Relaxed structures: GaN/In0.1875Al0.8125N on ZnO(0001)

Each layer is strained to the substrate's lattice, and an alloy is one quasirandom cell.

A superlattice of the two layers (Al20Ga24In4N48), relaxed in r2SCAN:
96
Lattice="6.456 0 0 -3.228 5.5911 0 0 0 30.6917" pbc="T T T"
N 3.228 1.846 0.647
N 0 1.862 0.612
N -1.603 4.656 0.666
N 1.603 4.656 0.666
Ga 1.61 0.931 1.271
Ga 4.846 0.931 1.271
Ga 0 3.715 1.281
Ga 3.228 3.717 1.259
N 1.611 0.93 3.235
N 4.846 0.93 3.235
N 0 3.718 3.241
N 3.228 3.722 3.229
Ga 3.228 1.86 3.843
Ga -1.616 4.655 3.843
Ga 1.616 4.655 3.843
Ga 0 1.858 3.857
N 0 1.861 5.82
N 3.228 1.861 5.81
N -1.614 4.657 5.81
N 1.615 4.657 5.81
Ga 1.616 0.928 6.427
Ga 4.84 0.928 6.427
Ga 0 3.727 6.426
Ga 3.228 3.725 6.425
N 1.616 0.93 8.392
N 4.84 0.93 8.392
N 0 3.729 8.392
N 3.228 3.726 8.39
Ga 0 1.863 8.997
Ga 3.228 1.865 9.006
Ga -1.616 4.657 9.007
Ga 1.616 4.657 9.007
N 0 1.864 10.956
N 3.228 1.867 10.973
N -1.617 4.657 10.974
N 1.617 4.657 10.974
Ga 1.609 0.935 11.574
Ga 4.847 0.935 11.574
Ga 0 3.722 11.576
Ga 3.228 3.727 11.605
N 1.604 0.938 13.533
N 4.852 0.938 13.533
N 0 3.717 13.536
N 3.228 3.727 13.588
Ga 3.228 1.835 14.156
Ga 0 1.863 14.185
Ga -1.59 4.675 14.156
Ga 1.59 4.675 14.156
N 3.228 1.708 16.109
N -1.481 4.739 16.108
N 1.48 4.739 16.108
N 0 1.864 16.184
Al 1.626 0.927 16.736
Al 4.83 0.927 16.736
Al 0 3.743 16.729
In 3.228 3.727 16.712
N 0 3.733 18.64
N 1.618 0.935 18.658
N 4.838 0.935 18.658
N 3.228 3.728 18.841
Al 0 1.874 19.221
Al 3.228 1.858 19.277
Al -1.6 4.664 19.254
Al 1.6 4.664 19.254
N 0 1.881 21.129
N -1.602 4.66 21.134
N 1.602 4.66 21.134
N 3.228 1.868 21.174
Al 1.607 0.918 21.679
Al 4.849 0.919 21.679
Al 0 3.751 21.711
Al 3.228 3.76 21.704
N 1.598 0.791 23.532
N 4.858 0.791 23.532
N 0 3.866 23.61
N 3.228 3.883 23.644
Al -1.593 4.683 24.243
Al 1.593 4.683 24.243
In 0 1.871 24.329
In 3.228 1.852 24.274
N -1.48 4.745 26.177
N 1.48 4.745 26.177
N 3.228 1.716 26.417
N 0 1.864 26.493
Al 0 3.769 26.901
In 3.228 3.769 26.89
Al 1.627 0.904 26.954
Al 4.829 0.904 26.954
N 0 3.746 28.829
N 1.615 0.903 28.861
N 4.841 0.903 28.861
N 3.228 3.727 29.027
Al 3.228 1.837 29.444
Al 0 1.859 29.388
Al -1.602 4.657 29.473
Al 1.602 4.657 29.473
